Relaxed structures: Im-3m V(100) on Fm-3m LaSe(100)

2 cells of V(100) on 1 of LaSe(100), with [011] along [011]; the film is strained by +2.1% and +2.1% in the plane and −2.0% along its normal. The learned potential PET-MAD placed the film on the substrate, for up to three pairs of terminations. DFT then relaxed up to 6 Å on each side of the interface, with the rest of the substrate held and the rest of the film rigid, and the same atoms of each slab alone.

The interface (La4Se4V16), relaxed in r2SCAN+rVV10:
24
Lattice="4.3016 0 0 0 4.3016 0 0 0 34.56" pbc="T T F"
Se 4.301 0.008 6.502
La 2.149 2.159 6.796
La 4.301 0.003 9.652
Se 2.15 2.154 9.697
La 2.158 2.145 12.69
Se 0.007 4.296 12.714
Se 2.166 2.139 15.749
La 0.014 4.291 15.783
V 1.285 1.255 18.057
V 3.051 3.02 18.058
V 3.264 1.042 19.417
V 1.077 3.228 19.418
V 1.084 1.044 20.891
V 3.263 3.223 20.89
V 3.26 1.05 22.353
V 1.092 3.218 22.354
V 1.101 1.058 23.769
V 3.252 3.209 23.769
V 3.251 1.057 25.265
V 1.101 3.208 25.265
V 1.1 1.054 26.74
V 3.251 3.205 26.74
V 3.249 1.051 28.024
V 1.098 3.202 28.024

The strained slab of Im-3m V(100) alone (V16), relaxed in r2SCAN+rVV10:
16
Lattice="4.3016 0 0 0 4.3016 0 0 0 23.04" pbc="T T F"
V 1.109 1.048 6.589
V 3.26 3.199 6.589
V 3.261 1.05 7.837
V 1.111 3.201 7.837
V 1.111 1.052 9.315
V 3.262 3.202 9.315
V 3.263 1.053 10.809
V 1.113 3.204 10.809
V 1.113 1.053 12.223
V 3.264 3.204 12.223
V 3.263 1.052 13.72
V 1.112 3.203 13.72
V 1.111 1.049 15.195
V 3.262 3.2 15.195
V 3.261 1.046 16.479
V 1.11 3.197 16.479
